Relaxed point defects in HgIn4Se3 (Pmn21)

Each is one defect in a periodic cell, named by the atoms that it adds and removes. Nearby atoms may have rearranged, and its site needn't be the most stable one. Unless it was free, the lattice is the bulk crystal's, which may come from another functional.

One interstitial Al atom (AlHg6In24Se18, charge -1), loosely relaxed in r2SCAN+rVV10:
49
Lattice="0 8.0859 -6.993 9.1193 0 -6.993 -9.1193 -8.0859 -6.993" pbc="T T T"
Se -0.123 -2.047 -17.146
In 0.751 0.922 -16.978
Se 2.87 3.126 -17.031
In -4.592 -1.221 -14.865
In -1.641 -5.71 -14.685
In -0.273 -1.703 -14.458
In 2.547 2.802 -14.397
Se 7.04 5.492 -13.999
Hg 0.736 0.797 -13.916
Se -2.54 -3.042 -13.753
Se 5.006 1.963 -13.786
In -1.673 2.531 -13.81
In 3.699 -0.739 -13.711
Se -4.217 1.316 -13.576
Se 1.029 -3.611 -12.972
Hg 0.152 -7.069 -12.744
Al -1.125 -3.584 -11.843
In -4.259 -6.647 -11.362
In 2.146 5.939 -11.363
In 6.711 5.221 -11.252
In -6.755 -2.637 -11.225
In 4.912 1.705 -11.09
Hg 4.047 -0.853 -10.821
In 0.87 1.045 -10.807
In -4.143 1.348 -10.816
Hg 4.632 6.884 -10.713
Se -1.801 2.833 -10.566
Se 2.771 3.321 -10.596
Se -6.454 -5.242 -10.452
In 1.865 -2.489 -10.546
Se 7.337 2.653 -10.523
Se -1.982 -5.321 -10.398
Se -0.924 -1.715 -10.362
In -3.626 -2.977 -9.653
Hg -5.63 -0.701 -9.563
In 2.56 2.734 -7.977
In 4.433 -1.25 -7.906
In 0.178 6.974 -7.796
In -6.915 -6.264 -7.705
In -1.634 2.925 -7.695
Hg 0.427 1.064 -7.607
In -0.633 -1.475 -7.541
Se 4.84 1.623 -7.122
Se 1.782 -2.74 -7.021
Se 2.285 5.197 -6.958
Se -2.773 -2.924 -6.861
In 0.495 1.214 -4.723
In -2.84 -2.728 -3.971
Se -0.332 -1.415 -3.574

One interstitial Al atom (AlHg6In24Se18, atomic moments summing to 0.6 μB), loosely relaxed in r2SCAN+rVV10:
49
Lattice="0 8.0859 -6.993 9.1193 0 -6.993 -9.1193 -8.0859 -6.993" pbc="T T T"
Se -0.176 -1.844 -17.18
In -0.172 1.299 -17.157
Se 2.895 2.909 -17.206
In -4.727 -1.197 -14.64
In -0.165 -1.547 -14.449
In 2.309 2.537 -14.436
In -1.87 -5.531 -14.171
Hg -0.093 1.173 -14.227
Se -2.428 -2.888 -13.787
Se 2.144 -2.88 -13.832
Se 4.827 1.662 -13.758
Se 6.697 5.352 -13.632
Se -4.598 1.672 -13.44
Hg 0.248 -6.95 -13.049
Al -6.552 0.972 -11.796
In 0.53 1.079 -11.291
In -6.986 -2.836 -11.077
In 2.197 -2.703 -11.129
In -2.837 -2.577 -11.073
In 2.181 5.688 -11.078
In -4.578 -6.656 -11.034
In 4.696 1.503 -11.021
In 6.585 5.149 -10.826
Hg -5.056 -0.941 -10.67
In -3.712 1.517 -10.698
Hg 4.535 6.888 -10.469
Se -0.283 -1.904 -10.406
Hg 4.246 -1.088 -10.448
Se 2.589 3.073 -10.361
Se -6.913 -5.407 -10.318
Se -1.612 3.018 -10.28
Se -2.658 -5.075 -10.093
Se 7.021 2.57 -10.038
In -0.139 -1.5 -7.75
In -4.747 -1.085 -7.829
In 2.356 2.673 -7.688
In -7.064 -5.502 -7.605
In 4.35 -1.224 -7.637
In -1.81 2.825 -7.396
In -2.237 -5.183 -7.334
In -0.164 6.8 -7.309
Hg 0.286 1.061 -7.109
Se 2.004 -2.891 -6.793
Se -2.461 -2.55 -6.753
Se 2.076 5.213 -6.79
Se 4.702 1.662 -6.741
In -0.028 1.102 -4.338
In -2.59 -2.6 -3.894
Se -0.197 -1.455 -3.081

One interstitial Al atom (AlHg6In24Se18, charge +2, atomic moments summing to 0.6 μB), relaxed in r2SCAN+rVV10:
49
Lattice="0 8.0859 -6.993 9.1193 0 -6.993 -9.1193 -8.0859 -6.993" pbc="T T T"
In 0.064 1.097 -18.178
Se -0.176 -1.675 -17.21
Se 2.428 2.689 -17.212
In -4.683 -1.159 -14.627
In -0.239 -1.518 -14.512
In 2.272 2.817 -14.516
In -2.081 -5.287 -14.436
In -1.895 2.484 -14.365
Hg 0.06 -6.878 -13.976
Hg 0.361 1.026 -13.792
Se 6.666 5.43 -13.827
Se 2.134 -2.716 -13.714
Se -4.39 1.707 -13.682
Se -2.427 -2.75 -13.583
Se 4.53 1.598 -13.624
Al 2.589 -0.105 -12.764
In -4.517 -6.605 -10.981
In 2.192 -2.869 -10.955
In -6.92 -2.648 -11.041
In -4.357 1.464 -10.993
In 6.515 5.402 -11.036
In 0.127 1.212 -10.938
In 2.166 5.499 -10.928
In 4.765 1.633 -10.844
In -2.54 -2.866 -10.747
Hg 4.152 -1.012 -10.66
Hg -4.734 -1.16 -10.601
Hg 4.369 6.95 -10.435
Se -6.712 -5.184 -10.212
Se -0.111 -1.757 -10.193
Se -2.244 2.885 -10.205
Se 2.426 2.902 -10.225
Se 7.037 2.85 -10.247
Se -2.162 -5.476 -10.103
In -4.218 -1.515 -7.85
In 4.439 -1.052 -7.842
In -6.815 -5.401 -7.474
In -0.012 -1.524 -7.498
In 2.212 2.657 -7.501
In -0.099 6.653 -7.517
In -2.105 2.789 -7.435
Hg 0.022 1.122 -7.058
Se 2.099 5.249 -6.755
Se -2.104 -2.993 -6.678
Se 2.269 -2.743 -6.709
Se 4.64 1.672 -6.731
In 0.197 1.188 -4.237
In -2.691 -2.618 -3.967
Se -0.248 -1.632 -3.221

One interstitial Ni atom (Hg6In24NiSe18, charge +2), loosely relaxed in r2SCAN+rVV10:
49
Lattice="0 8.0859 -6.993 9.1193 0 -6.993 -9.1193 -8.0859 -6.993" pbc="T T T"
Se -0.077 -1.507 -17.427
Se 2.322 3.054 -16.982
In -0.055 -1.283 -14.746
In -4.616 -1.286 -14.455
In 2.155 2.726 -14.232
In -2.31 2.768 -14.202
Hg 0.071 -7.129 -13.998
Hg -0.098 1.253 -13.878
Se 4.617 1.673 -13.773
Se 6.716 5.295 -13.809
Ni 0.04 -4.523 -13.692
Se -4.807 1.72 -13.673
Se 1.82 -2.917 -13.598
Se -1.791 -3 -13.505
Se 2.292 5.279 -13.377
In 0.067 -5.958 -11.383
In -6.891 -2.607 -11.139
In 0.123 1.045 -11.084
In 4.645 1.478 -11.077
In 6.681 5.431 -11.035
In -4.325 -6.564 -10.91
In 2.25 -2.476 -10.9
In -4.777 1.522 -10.896
In -2.375 -2.575 -10.791
Hg -4.681 -1.165 -10.649
In 2.344 5.386 -10.638
Hg 4.546 -1.122 -10.502
Se -6.643 -5.209 -10.392
Se 6.917 2.777 -10.408
Hg 4.533 6.965 -10.354
Se -2.318 2.581 -10.26
Se 2.43 2.757 -10.169
Se -2.244 -5.141 -9.993
Se -0.055 -1.617 -9.807
In -6.922 -5.314 -7.796
In -4.683 -1.171 -7.756
In 7.025 2.733 -7.787
In 4.372 -1.201 -7.697
In 2.376 2.457 -7.463
In -2.111 2.707 -7.527
In -0.105 6.428 -7.518
In -0.031 -1.538 -7.049
Hg 0.035 1.175 -6.925
Se 2.119 5.115 -6.841
Se 4.882 1.662 -6.679
Se -2.455 -2.716 -6.576
In 0.175 0.998 -4.1
In -2.59 -2.911 -3.813
Se -0.154 -1.845 -3.187

One interstitial Ni atom (Hg6In24NiSe18, charge +4), loosely relaxed in r2SCAN+rVV10:
49
Lattice="0 8.0859 -6.993 9.1193 0 -6.993 -9.1193 -8.0859 -6.993" pbc="T T T"
In 0.332 0.513 -18.042
Se 2.441 2.987 -17.074
Se -0.009 -1.95 -17.039
In -4.768 -1.132 -14.676
In -2.179 -5.364 -14.576
In -1.988 2.899 -14.357
In -0.033 -1.529 -14.298
In 2.152 2.896 -14.317
Se -2.415 -2.776 -13.877
Hg 0.046 -6.673 -13.756
Se 2.304 -2.846 -13.84
Hg 0.072 1.123 -13.694
Se -4.369 1.742 -13.733
Se 4.538 1.796 -13.741
Se 6.804 5.384 -13.566
In 2.478 -2.604 -11.17
In -4.479 -6.728 -11.122
In -2.739 -2.871 -11.136
In -4.482 1.579 -11.042
In 4.426 1.702 -11.034
In 2.089 5.833 -10.971
In -6.697 -2.901 -10.856
In 6.687 5.165 -10.831
In 0.161 1.302 -10.699
Ni 0.127 -5.078 -10.477
Hg -4.765 -1.036 -10.484
Hg 4.458 -0.908 -10.465
Hg 4.596 6.804 -10.49
Se -6.783 -5.476 -10.254
Se -0.09 -2.809 -10.279
Se 6.928 2.58 -10.319
Se 2.363 3.24 -10.27
Se -2.147 -5.422 -10.16
Se -2.287 2.94 -10.238
In -0.046 -1.526 -7.901
In 4.577 -1.178 -7.69
In -4.514 -1.112 -7.684
In 2.2 2.769 -7.593
In -6.77 -5.447 -7.513
In -2.192 2.842 -7.473
Hg -0.021 1.163 -7.421
In -0.02 6.71 -7.077
Se 4.561 1.68 -6.836
Se 2.15 -2.583 -6.699
Se -2.199 -2.612 -6.65
Se 2.197 5.24 -6.564
In 0.078 1.115 -4.505
In -2.484 -2.543 -3.881
Se -0.177 -1.336 -2.865

One interstitial Ni atom (Hg6In24NiSe18), loosely relaxed in r2SCAN+rVV10:
49
Lattice="0 8.0859 -6.993 9.1193 0 -6.993 -9.1193 -8.0859 -6.993" pbc="T T T"
In 0.145 1.198 -18.11
Se -0.019 -1.672 -17.114
Se 2.523 2.714 -17.116
In -4.66 -1.266 -14.618
In -2.028 -5.317 -14.52
In 2.089 3.068 -14.473
In -0.114 -1.619 -14.394
In -1.979 2.541 -14.225
In 3.21 -0.068 -14.084
Hg 0.059 -6.908 -13.914
Se 1.994 -3.316 -13.813
Hg 0.398 1.019 -13.842
Se 4.618 2.428 -13.705
Se 6.829 5.593 -13.739
Se -2.44 -2.791 -13.609
Se -4.28 1.286 -13.296
In 2.333 -2.922 -11.182
Hg 4.286 -1.031 -11.174
In -4.334 -6.776 -11.096
In 4.726 1.66 -11.14
In 2.249 5.554 -11.108
In 0.297 1.152 -11.007
In 6.708 5.336 -10.96
In -2.54 -2.837 -10.739
In -6.661 -2.749 -10.676
In -4.226 1.164 -10.48
Hg 4.506 6.808 -10.403
Se -0.009 -1.865 -10.318
Se 7.073 2.695 -10.297
Se -6.564 -5.428 -10.237
Se -2.013 2.781 -10.17
Se 2.523 2.958 -10.225
Se -2.153 -5.502 -10.062
Hg -4.573 -1.435 -9.376
In 4.412 -1.177 -8.083
In -0.558 -1.382 -7.667
In -6.6 -5.95 -7.529
In 2.351 2.62 -7.51
In -1.907 3.031 -7.382
In 0.154 6.609 -7.368
Hg 0.067 1.202 -7.048
Se -2.739 -2.921 -6.779
Se 1.816 -2.51 -6.799
Ni -4.959 -2.377 -6.829
Se 4.757 1.63 -6.834
Se 2.322 5.156 -6.486
In 0.278 0.987 -4.24
In -2.604 -2.734 -3.881
Se -0.096 -1.699 -3.103

One interstitial Ni atom (Hg6In24NiSe18, charge -1, atomic moments summing to 0.7 μB), loosely relaxed in r2SCAN+rVV10:
49
Lattice="0 8.0859 -6.993 9.1193 0 -6.993 -9.1193 -8.0859 -6.993" pbc="T T T"
In 0.096 1.163 -18.12
Se -0.05 -1.627 -17.135
Se 2.443 2.674 -17.126
In -4.62 -1.305 -14.715
In -1.966 -5.282 -14.534
In 2.131 3.013 -14.474
In -0.05 -1.637 -14.408
In -1.938 2.451 -14.298
Hg 0.095 -6.905 -13.904
Se 2.048 -3.324 -13.754
In 3.254 -0.075 -13.827
Hg 0.447 0.986 -13.806
Se 6.857 5.578 -13.778
Se -2.406 -2.768 -13.62
Se 4.626 2.44 -13.581
Se -4.26 1.258 -13.381
In -4.365 -6.752 -11.178
In 2.279 -2.889 -11.076
Hg 4.357 -1.105 -11.147
In 2.226 5.518 -11.133
In 0.2 1.133 -11.001
In 4.727 1.62 -10.979
In 6.698 5.375 -10.994
In -6.589 -2.593 -10.778
In -2.664 -2.797 -10.712
In -4.3 1.133 -10.559
Hg 4.471 6.832 -10.511
Se -6.521 -5.327 -10.286
Se -0.119 -1.822 -10.289
Se 7.12 2.768 -10.297
Se 2.43 2.935 -10.255
Se -2.177 -5.503 -10.103
Se -2.071 2.762 -10.137
Hg -4.603 -1.343 -9.192
In 4.396 -1.14 -8.076
In -6.588 -5.933 -7.593
In -0.567 -1.431 -7.621
In 2.299 2.598 -7.541
In -1.926 2.996 -7.356
In 0.162 6.618 -7.403
Hg 0.035 1.154 -7.016
Se 4.771 1.688 -6.908
Se 1.816 -2.553 -6.83
Ni -4.888 -2.393 -6.758
Se -2.659 -3.032 -6.73
Se 2.318 5.147 -6.593
In 0.339 1.068 -4.215
In -2.55 -2.759 -3.892
Se -0.101 -1.674 -3.142

One interstitial Ni atom (Hg6In24NiSe18, charge +1, atomic moments summing to 0.9 μB), loosely relaxed in r2SCAN+rVV10:
49
Lattice="0 8.0859 -6.993 9.1193 0 -6.993 -9.1193 -8.0859 -6.993" pbc="T T T"
In 0.116 1.147 -18.118
Se 2.496 2.708 -17.163
Se -0.034 -1.7 -17.113
In -4.645 -1.28 -14.637
In -2.029 -5.303 -14.527
In 2.123 3.058 -14.526
In -0.148 -1.598 -14.411
In -1.954 2.519 -14.291
In 3.188 -0.036 -14.035
Hg 0.047 -6.899 -13.915
Hg 0.41 1.027 -13.863
Se 2.034 -3.269 -13.831
Se 6.893 5.602 -13.753
Se 4.609 2.414 -13.695
Se -2.425 -2.791 -13.586
Se -4.264 1.356 -13.359
In 2.323 -2.906 -11.171
Hg 4.304 -1.038 -11.158
In -4.341 -6.786 -11.072
In 4.67 1.665 -11.11
In 2.246 5.498 -11.109
In 0.258 1.129 -11.038
In 6.699 5.324 -10.988
In -2.553 -2.798 -10.708
In -6.677 -2.781 -10.646
In -4.254 1.207 -10.541
Hg 4.491 6.786 -10.432
Se -0.007 -1.831 -10.302
Se 7.024 2.679 -10.292
Se -6.586 -5.454 -10.212
Se -2.045 2.762 -10.17
Se 2.465 2.915 -10.185
Se -2.147 -5.485 -10.065
Hg -4.624 -1.345 -9.431
In 4.476 -1.147 -8.062
In -0.518 -1.385 -7.644
In -6.612 -5.904 -7.513
In 2.357 2.607 -7.451
In -1.901 3.022 -7.375
In 0.225 6.618 -7.378
Hg 0.067 1.197 -7.004
Ni -4.92 -2.326 -6.883
Se -2.669 -2.953 -6.769
Se 1.827 -2.559 -6.807
Se 4.775 1.629 -6.807
Se 2.346 5.157 -6.457
In 0.227 0.971 -4.201
In -2.591 -2.744 -3.863
Se -0.086 -1.742 -3.094

One interstitial Ni atom (Hg6In24NiSe18, charge +3, atomic moments summing to 0.7 μB), relaxed in r2SCAN+rVV10:
49
Lattice="0 8.0859 -6.993 9.1193 0 -6.993 -9.1193 -8.0859 -6.993" pbc="T T T"
In 0.348 1.1 -17.454
Se -0.157 -1.729 -17.271
Se 3.083 3.028 -17.316
In 2.291 2.795 -14.74
In -1.952 -5.482 -14.553
In -0.412 -1.494 -14.553
In -4.912 -1.171 -14.587
Hg 0.178 1.117 -14.333
In -2.201 2.635 -14.262
Se -2.5 -2.912 -13.79
Se 2 -2.558 -13.823
Se 4.622 1.816 -13.804
Se 6.65 5.376 -13.774
Hg 0.19 -6.985 -13.549
Se -4.81 1.49 -13.31
Ni -6.869 1.745 -12.088
In 0.382 1.244 -11.472
In 2.317 -2.503 -11.12
In 4.61 1.52 -11.104
In 2.188 5.513 -11.064
In -4.483 -6.67 -10.991
In -2.377 -2.99 -11.049
In 6.568 5.287 -11.025
In -6.852 -2.737 -10.881
In -3.889 1.29 -10.67
Hg 4.631 -1.139 -10.606
Hg -4.518 -1.382 -10.383
Hg 4.451 6.865 -10.382
Se -0.118 -1.651 -10.347
Se 6.937 2.706 -10.297
Se 2.437 2.914 -10.307
Se -2.096 -5.523 -10.212
Se -1.675 2.747 -10.186
Se -6.817 -5.306 -9.996
In 4.369 -1.061 -7.774
In -0.188 -1.546 -7.612
In -4.664 -0.98 -7.583
In 2.306 2.64 -7.583
In -6.991 -5.106 -7.357
In -1.897 2.767 -7.291
In -0.148 6.59 -7.292
Hg 0.233 1.021 -6.987
Se 2.084 -2.808 -6.809
Se -2.423 -2.779 -6.73
Se 4.716 1.702 -6.733
Se 2.102 5.175 -6.6
In 0.104 1.183 -4.195
In -2.373 -2.836 -3.931
Se -0.111 -1.535 -3.053

One interstitial Ni atom (Hg6In24NiSe18, charge -2), relaxed in r2SCAN+rVV10:
49
Lattice="0 8.0859 -6.993 9.1193 0 -6.993 -9.1193 -8.0859 -6.993" pbc="T T T"
Se 2.915 2.94 -17.081
Se -0.217 -1.922 -16.879
In 0.443 0.991 -16.853
In -4.596 -1.285 -14.59
In -1.814 -5.503 -14.448
In -1.977 2.572 -14.313
In 2.358 3.018 -14.343
In -0.154 -1.851 -14.087
In 3.029 -0.554 -14.071
Se 1.836 -3.761 -14.022
Hg 0.362 1.09 -13.84
Se 4.843 2.092 -13.783
Se 6.754 5.646 -13.82
Se -2.562 -2.916 -13.553
Se -4.281 1.344 -13.412
Hg 0.01 -6.846 -12.632
Ni 1.196 -0.778 -12.12
In 2.301 -3.096 -11.532
In -4.403 -6.735 -11.178
In 4.786 1.704 -11.14
In 2.075 6.016 -11.127
Hg 3.859 -0.854 -10.999
In 6.585 5.266 -11.048
In -2.861 -2.868 -10.689
In -6.819 -2.752 -10.682
In -3.979 1.387 -10.7
Se -0.128 -2.157 -10.58
In 0.776 1.248 -10.607
Se -6.749 -5.446 -10.469
Se -1.86 3.056 -10.462
Se 7.172 2.657 -10.352
Se 2.745 3.348 -10.36
Hg 4.53 6.883 -10.338
Se -2.22 -5.482 -10.104
Hg -4.871 -1.027 -9.66
In 4.39 -1.17 -8.118
In -0.31 -1.418 -7.981
In -6.901 -6.48 -7.772
In 2.452 2.827 -7.683
Hg 0.201 1.254 -7.573
In -1.859 3.106 -7.618
In 0.116 6.985 -7.426
Se -2.446 -2.83 -7.091
Se 4.733 1.563 -6.954
Se 1.999 -2.428 -6.861
Se 2.356 5.278 -6.53
In 0.143 1.145 -4.718
In -2.828 -2.552 -4.303
Se -0.405 -1.306 -3.287

One interstitial Zn atom (Hg6In24Se18Zn, charge +2), loosely relaxed in r2SCAN+rVV10:
49
Lattice="0 8.0859 -6.993 9.1193 0 -6.993 -9.1193 -8.0859 -6.993" pbc="T T T"
In 1.326 0.292 -17.379
Se -0.225 -2.076 -17.238
In -0.418 -1.612 -14.558
In -4.837 -1.193 -14.622
In 2.397 2.783 -14.616
In -2.176 -5.438 -14.457
Hg 0.311 1.011 -14.4
Se 1.937 -2.793 -13.904
In -1.894 2.727 -13.892
Se 6.541 5.339 -13.855
Se -4.473 1.704 -13.75
Se -2.639 -2.825 -13.664
Se 4.681 1.754 -13.714
Hg -0.073 -6.818 -13.295
In 2.123 -1.728 -11.418
In -4.393 1.556 -11.053
In 6.477 5.178 -11.117
In 4.481 1.722 -10.986
In 2.073 6.086 -11.026
In -2.964 -3.535 -10.902
In -6.969 -3.101 -10.907
In -4.375 -6.398 -10.739
Se -0.942 -6.27 -10.612
Zn 0.605 -4.504 -10.468
Hg -5.124 -1.088 -10.514
In 0.626 1.232 -10.509
Se -2.006 2.851 -10.536
Se -0.41 -2.332 -10.351
Hg 4.572 -0.923 -10.403
Hg 4.603 7.01 -10.438
Se 6.917 2.656 -10.284
Se 3.011 -4.514 -10.169
Se 2.589 3.472 -10.241
Se -6.996 -5.574 -10.036
In -0.159 -1.537 -7.765
In -4.707 -1.052 -7.686
In 4.178 -1.088 -7.64
In -2.006 2.787 -7.615
In 2.322 2.754 -7.642
Hg 0.18 1.117 -7.352
In -7.003 -5.477 -7.239
In -0.252 6.747 -7.149
Se -2.413 -2.653 -6.769
Se 1.986 -2.793 -6.673
Se 4.517 1.626 -6.576
Se 2.037 5.202 -6.601
In -0.05 1.178 -4.482
In -2.541 -2.655 -4.011
Se -0.331 -1.331 -2.986

One interstitial Zn atom (Hg6In24Se18Zn), loosely relaxed in r2SCAN+rVV10:
49
Lattice="0 8.0859 -6.993 9.1193 0 -6.993 -9.1193 -8.0859 -6.993" pbc="T T T"
In 0.293 1.138 -18.172
Se -0.129 -1.692 -17.138
Se 2.371 2.822 -16.966
Hg -4.706 -0.872 -16.582
In -2.046 -5.436 -14.666
In -0.188 -1.608 -14.417
In -1.946 2.873 -14.425
In 2.215 2.62 -14.222
Hg 0.25 -6.753 -14.022
Hg 0 1.017 -13.869
Se -2.526 -2.931 -13.804
Se 4.723 1.609 -13.813
In -4.778 -1.18 -13.629
Se 1.208 -3.646 -13.514
Se 2.438 5.25 -13.472
Se 6.55 5.346 -13.526
In -4.255 -6.681 -11.059
In 0.186 1.342 -11.072
In 1.908 -2.823 -11.028
In -2.48 -2.735 -10.97
Hg 4.267 -1.465 -10.97
In 4.558 1.275 -11.04
In -4.469 1.75 -11.039
In -6.781 -2.614 -10.869
Hg -4.567 -0.953 -10.721
In 6.375 5.446 -10.657
In 2.399 5.606 -10.661
Se 6.813 2.713 -10.373
Se -6.478 -5.252 -10.271
Se -2.038 -5.285 -10.253
Se -2.191 2.941 -10.209
Se 2.518 2.917 -10.156
Se -0.138 -1.561 -10.068
In 4.488 -1.481 -8.057
In -6.258 -6.825 -7.996
In -4.508 -1.026 -7.865
In 0.361 -1.336 -7.357
In 2.495 2.549 -7.409
In -2.088 2.866 -7.443
In -0.181 6.64 -7.249
Hg 0.099 1.343 -7.014
Se -1.946 -2.568 -6.896
Se 4.873 1.298 -6.805
Se 2.17 5.142 -6.635
Se -4.563 -5.177 -6.522
Zn -5.558 -2.907 -6.381
In -2.38 -2.576 -4.174
In 0.199 1.261 -4.197
Se -0.136 -1.526 -3.111

One interstitial Zn atom (Hg6In24Se18Zn, charge -2), relaxed in r2SCAN+rVV10:
49
Lattice="0 8.0859 -6.993 9.1193 0 -6.993 -9.1193 -8.0859 -6.993" pbc="T T T"
In 0.303 1.042 -17.196
Se 2.724 2.985 -17.184
Se -0.239 -2.03 -17.094
In -1.865 2.892 -14.48
In -0.239 -1.608 -14.378
In 2.443 2.764 -14.424
In -1.956 -5.541 -14.278
Hg 0.253 1.108 -14.307
In -5.068 -1.187 -13.98
Se 1.963 -3.136 -13.879
Se -2.563 -2.956 -13.772
Se 4.949 1.935 -13.846
Se -4.211 1.891 -13.626
Se 6.667 5.491 -13.631
Hg 0.142 -6.95 -13.185
Zn -6.87 -0.019 -12.196
In 0.553 1.217 -11.279
In 2.191 -2.722 -11.246
In 4.709 1.609 -11.16
In 2.313 6.008 -11.219
In -4.331 -6.935 -10.973
In -2.743 -2.797 -11.02
In -6.975 -2.994 -10.855
In -4.152 1.604 -10.927
Hg 4.188 -0.994 -10.801
In 6.434 5.163 -10.773
Hg -4.917 -1.09 -10.73
Se -0.257 -1.831 -10.529
Se 2.726 3.282 -10.462
Se -1.935 3.034 -10.416
Se -2.246 -5.285 -10.262
Se -6.748 -5.59 -10.177
Se 7.06 2.52 -10.073
Hg 4.484 6.803 -9.674
In 4.493 -1.221 -7.982
In -0.182 -1.389 -7.872
In 2.389 2.462 -7.882
In -5.038 -0.942 -7.707
In -1.816 3.057 -7.614
In -6.779 -5.776 -7.45
In -0.045 6.688 -7.359
Hg 0.103 1.183 -7.167
Se -2.433 -2.595 -7.026
Se 2.085 -2.672 -6.931
Se 4.731 1.481 -6.759
Se 1.93 4.86 -6.616
In 0.089 1.13 -4.367
In -2.626 -2.518 -4.184
Se -0.229 -1.442 -3.177

One interstitial Zn atom (Hg6In24Se18Zn, charge -1, atomic moments summing to 0.5 μB), relaxed in r2SCAN+rVV10:
49
Lattice="0 8.0859 -6.993 9.1193 0 -6.993 -9.1193 -8.0859 -6.993" pbc="T T T"
In -0.07 1.286 -17.293
Se -0.029 -1.947 -17.227
Se 2.588 2.895 -17.238
In -0.043 -1.522 -14.539
In 2.328 2.69 -14.46
Hg 0.016 1.203 -14.357
In -1.943 -5.528 -14.22
In -4.909 -1.01 -14.053
Se -2.326 -2.878 -13.914
Se 2.2 -2.866 -13.847
Se 4.788 1.716 -13.815
Se -4.35 2.029 -13.61
Se 6.644 5.374 -13.499
Hg 0.172 -6.966 -13.263
Zn -6.961 0.185 -11.885
In 0.273 1.249 -11.441
In -2.606 -2.536 -11.222
In 2.284 -2.682 -11.132
In 4.639 1.46 -11.09
In -6.824 -3.006 -11.039
In 2.353 5.706 -10.973
In -4.472 -6.8 -10.928
Hg -4.872 -1.034 -10.89
In -4.182 1.66 -10.929
In 6.609 5.168 -10.636
Hg 4.381 -1.142 -10.493
Se -0.152 -1.713 -10.439
Se 2.507 2.999 -10.408
Se -2.537 -5.024 -10.283
Se -1.946 2.962 -10.256
Se -6.834 -5.529 -10.164
Se 6.995 2.513 -10.013
Hg 4.591 6.856 -9.847
In -4.717 -1.07 -7.963
In -0.033 -1.388 -7.734
In 4.485 -1.242 -7.715
In 2.325 2.493 -7.717
In -2.05 -5.109 -7.567
In -6.89 -5.53 -7.415
In -1.936 2.895 -7.44
In -0.142 6.665 -7.292
Hg 0.103 1.169 -6.967
Se -2.339 -2.539 -6.887
Se 2.161 -2.75 -6.751
Se 4.705 1.555 -6.674
Se 1.988 5.009 -6.738
In 0.027 1.086 -4.216
In -2.497 -2.586 -4.063
Se -0.141 -1.527 -3.098

One interstitial Zn atom (Hg6In24Se18Zn, charge +1, atomic moments summing to 0.6 μB), relaxed in r2SCAN+rVV10:
49
Lattice="0 8.0859 -6.993 9.1193 0 -6.993 -9.1193 -8.0859 -6.993" pbc="T T T"
Se 2.893 3.037 -17.386
Se -0.207 -2.02 -17.166
In -0.177 0.942 -17.232
In 2.351 2.56 -14.729
In -4.824 -1.152 -14.581
In -0.219 -1.539 -14.473
Hg 0.025 1.175 -14.302
In -1.953 -5.513 -14.167
Se -2.484 -2.853 -13.823
Se 2.15 -2.742 -13.818
Se -4.309 1.818 -13.762
Se 4.691 1.619 -13.706
Se 6.635 5.26 -13.571
Hg 0.23 -6.995 -13.329
Zn -6.909 0.829 -11.575
In 0.38 1.187 -11.455
In -2.791 -2.55 -11.094
In 2.218 -2.471 -11.115
In -3.976 1.609 -11.1
In 2.212 5.561 -11.098
In -6.937 -2.814 -11.011
In 4.576 1.422 -10.96
In -4.517 -6.613 -10.872
In 6.485 5.05 -10.755
Hg -5.043 -0.889 -10.697
Se -0.278 -1.644 -10.408
Hg 4.496 -1.211 -10.384
Hg 4.5 6.892 -10.432
Se -2.377 -5.103 -10.295
Se -1.806 2.806 -10.258
Se 2.445 2.957 -10.281
Se -6.788 -5.317 -10.065
Se 6.938 2.504 -9.987
In -4.692 -1.06 -7.875
In -0.085 -1.471 -7.697
In -2.011 -5.11 -7.553
In 4.38 -1.256 -7.596
In 2.318 2.563 -7.569
In -1.97 2.708 -7.352
In -6.835 -5.394 -7.298
In -0.193 6.614 -7.23
Hg 0.178 1.07 -6.924
Se 2.042 -2.952 -6.829
Se -2.42 -2.569 -6.801
Se 2.056 5.11 -6.683
Se 4.676 1.574 -6.604
In 0.049 1.141 -4.145
In -2.435 -2.706 -3.964
Se -0.122 -1.566 -3.027

One interstitial Zn atom (Hg6In24Se18Zn, charge -4), relaxed in r2SCAN+rVV10:
49
Lattice="0 8.0859 -6.993 9.1193 0 -6.993 -9.1193 -8.0859 -6.993" pbc="T T T"
Se -0.343 -1.881 -17.531
In 1.492 0.933 -17.378
Se 3.328 3.345 -17.017
In -0.311 -1.326 -14.873
Hg 0.403 1.33 -14.503
In 2.741 2.807 -14.382
Se 2.129 -2.478 -14.159
In -1.889 -5.306 -14.147
Se -2.618 -2.647 -14.025
In -5.652 -0.633 -13.964
Se 5.057 1.545 -13.739
Se 6.559 5.179 -13.717
Hg 0.66 -7.125 -13.638
Se 2.348 5.342 -13.343
Zn -0.145 -5.305 -11.8
In 0.451 1.047 -11.607
In 1.275 -3.099 -11.482
In -7.063 -2.75 -11.321
In -2.905 -2.357 -11.266
In -4.123 1.674 -11.322
Hg 3.297 -1.217 -10.863
Hg -5.241 -0.774 -10.875
In 4.792 1.188 -10.945
In 6.244 5.166 -10.851
In -4.183 -6.644 -10.821
Se -1.824 2.734 -10.663
In 2.09 5.368 -10.541
Se -6.44 -5.125 -10.369
Se -2.172 -4.877 -10.369
Se -0.574 -1.271 -10.283
Se 2.477 2.718 -10.249
Se 6.917 2.617 -9.931
Hg 4.252 6.993 -9.873
In -4.531 -1.049 -8.057
In 4.372 -1.331 -7.925
In -1.57 2.662 -7.756
In -6.704 -5.138 -7.645
In -1.671 -4.87 -7.492
In 0.142 -0.979 -7.455
In 2.184 1.929 -7.514
In -0.299 6.495 -7.327
Se -4.173 -5.845 -6.955
Se 1.777 4.809 -6.933
Se -2.287 -2.339 -6.766
Se 4.971 1.397 -6.54
Hg -0.035 1.357 -5.608
In -3.089 -2.705 -3.938
Se -0.467 -1.89 -3.056
In 0.328 0.96 -2.815
